Relaxed crystal structures

Zn2OSe (P4/nmm), relaxed in r2SCAN+rVV10:
{"group": "P4/nmm", "origin": 2, "cell": {"a": 3.998, "c": 9.094}, "sites": [["Zn", "2a", 0.75, 0.25, 0], ["Zn", "2c", 0.25, 0.25, 0.4884], ["O", "2b", 0.75, 0.25, 0.5], ["Se", "2c", 0.25, 0.25, 0.1638]]}

Zn2OSe (I-42d), relaxed in r2SCAN+rVV10:
{"group": "I-42d", "cell": {"a": 5.07, "c": 10.096}, "sites": [["O", "4a", 0, 0, 0], ["Se", "4b", 0, 0, 0.5], ["Zn", "8d", 0.1754, 0.25, 0.125]]}

Zn2OSe (Pna21), relaxed in r2SCAN+rVV10:
{"group": "Pna2_1", "cell": {"a": 6.248, "b": 7.093, "c": 5.863}, "sites": [["O", "4a", 0.0701, 0.1285, 0], ["Se", "4a", 0.3994, 0.1198, 0.5016], ["Zn", "4a", 0.0456, 0.0925, 0.3339], ["Zn", "4a", 0.3773, 0.157, 0.9167]]}

Zn2OSe (P21), relaxed in r2SCAN+rVV10:
{"group": "P2_1", "cell": {"a": 5.657, "b": 5.354, "c": 44.864, "beta": 90.34}, "sites": [["Zn", "2a", 0.5875, 0.0066, 0.0176], ["O", "2a", 0.5879, 0.3774, 0.0173], ["Zn", "2a", 0.9153, 0.5055, 0.0177], ["O", "2a", 0.915, 0.8771, 0.0176], ["Zn", "2a", 0.0908, 0.0057, 0.0525], ["O", "2a", 0.0897, 0.377, 0.0528], ["Zn", "2a", 0.4173, 0.5063, 0.0525], ["O", "2a", 0.4183, 0.8775, 0.0529], ["Zn", "2a", 0.5964, 0.0069, 0.0876], ["O", "2a", 0.5921, 0.3763, 0.087], ["Zn", "2a", 0.9189, 0.5033, 0.0882], ["O", "2a", 0.9243, 0.876, 0.0881], ["Zn", "2a", 0.1094, 0.0079, 0.1218], ["O", "2a", 0.0928, 0.3772, 0.1238], ["Zn", "2a", 0.4219, 0.5, 0.1234], ["O", "2a", 0.4334, 0.8716, 0.1233], ["Zn", "2a", 0.6248, 0.0064, 0.1563], ["O", "2a", 0.6018, 0.3568, 0.155], ["Zn", "2a", 0.9048, 0.5077, 0.1577], ["O", "2a", 0.9536, 0.8735, 0.1584], ["Zn", "2a", 0.1467, 0.0052, 0.19], ["Se", "2a", -0.0179, 0.3713, 0.2103], ["Se", "2a", 0.503, 0.8264, 0.2072], ["Zn", "2a", 0.2448, 0.601, 0.2426], ["Zn", "2a", 0.7124, 0.1137, 0.2398], ["Se", "2a", 0.4915, 0.3588, 0.275], ["Se", "2a", -0.0144, 0.8673, 0.2723], ["Zn", "2a", 0.2343, 0.1071, 0.306], ["Zn", "2a", 0.7485, 0.6167, 0.3058], ["Se", "2a", -0.0076, 0.362, 0.3385], ["Se", "2a", 0.492, 0.8604, 0.3381], ["Zn", "2a", 0.2456, 0.6107, 0.3707], ["Zn", "2a", 0.7417, 0.1118, 0.3705], ["Se", "2a", 0.4955, 0.3611, 0.4032], ["Se", "2a", -0.0049, 0.8617, 0.4028], ["Zn", "2a", 0.2459, 0.1109, 0.4353], ["Zn", "2a", 0.7478, 0.6119, 0.4353], ["Se", "2a", -0.0015, 0.3616, 0.4677], ["Se", "2a", 0.4984, 0.8613, 0.4676], ["Zn", "2a", 0.2505, 0.6114, 0.5]]}

Zn2OSe (P41212), relaxed in r2SCAN+rVV10:
{"group": "P4_12_12", "cell": {"a": 6.119, "c": 7.213}, "sites": [["O", "4a", 0.1961, 0.1961, 0], ["Se", "4a", 0.8138, 0.8138, 0], ["Zn", "8b", 0.3686, 0.29, 0.7855]]}

Zn2OSe (P3), relaxed in r2SCAN+rVV10:
{"group": "P3", "cell": {"a": 6.665, "c": 20.74}, "sites": [["O", "1a", 0, 0, 0.005], ["O", "3d", 0.5331, -0.0021, -0.0032], ["Zn", "1b", "1/3", "2/3", 0.0218], ["Zn", "3d", 0.8005, 0.6709, 0.0211], ["O", "1b", "1/3", "2/3", 0.1187], ["O", "3d", 0.8148, 0.6643, 0.1177], ["Zn", "1a", 0, 0, 0.1387], ["Zn", "3d", 0.5198, 0.0036, 0.1402], ["O", "1a", 0, 0, 0.2369], ["O", "3d", 0.5236, 0.0009, 0.237], ["Zn", "1b", "1/3", "2/3", 0.2523], ["Zn", "3d", 0.8138, 0.6697, 0.2631], ["Se", "3d", 0.6701, 0.6697, 0.3766], ["Zn", "3d", 0.667, 0.0027, 0.4226], ["Se", "3d", 0.6631, -0.0012, 0.5393], ["Zn", "1a", 0, 0, 0.5802], ["Zn", "1b", "1/3", "2/3", 0.5851], ["Zn", "1c", "2/3", "1/3", 0.5838], ["Se", "1a", 0, 0, 0.697], ["Se", "1b", "1/3", "2/3", 0.7019], ["Se", "1c", "2/3", "1/3", 0.7009], ["Zn", "3d", 0.3291, 0.0009, 0.7437], ["Se", "3d", 0.3187, 0.0029, 0.8605], ["Zn", "3d", 0.642, -0.0062, 0.9054]]}

Zn2OSe (P21), no spin, relaxed in r2SCAN+rVV10:
{"group": "P2_1", "cell": {"a": 5.685, "b": 5.375, "c": 17.91, "beta": 90.89}, "sites": [["Zn", "2a", 0.1061, 0.0079, 0.0394], ["O", "2a", 0.0839, 0.3777, 0.0454], ["Zn", "2a", 0.4113, 0.5042, 0.0459], ["O", "2a", 0.4278, 0.8728, 0.0467], ["Zn", "2a", 0.625, 0.0107, 0.1267], ["O", "2a", 0.6, 0.3597, 0.1231], ["Zn", "2a", 0.901, 0.5107, 0.1316], ["O", "2a", 0.9515, 0.875, 0.1312], ["Zn", "2a", 0.1486, 0.0051, 0.2101], ["Se", "2a", 0.987, 0.3697, 0.2619], ["Se", "2a", 0.5046, 0.8274, 0.2536], ["Zn", "2a", 0.2517, 0.6027, 0.3424], ["Zn", "2a", 0.7155, 0.1141, 0.3349], ["Se", "2a", 0.4989, 0.3586, 0.4233], ["Se", "2a", 0.9921, 0.868, 0.4157], ["Zn", "2a", 0.2362, 0.1129, 0.5004]]}

Zn2OSe (P21/c), relaxed in r2SCAN+rVV10:
{"group": "P2_1/c", "cell": {"a": 6.175, "b": 6.307, "c": 14.156, "beta": 90.63}, "sites": [["Zn", "4e", 0.1356, 0.2437, 0.3911], ["Zn", "4e", 0.1822, 0.1808, 0.614], ["Zn", "4e", 0.2976, 0.7447, 0.2408], ["Zn", "4e", 0.3572, 0.6732, 0.0139], ["O", "4e", 0.1634, 0.6388, 0.1251], ["O", "4e", 0.3282, 0.149, 0.4925], ["Se", "4e", 0.1616, 0.634, 0.3956], ["Se", "4e", 0.3264, 0.1316, 0.2488]]}
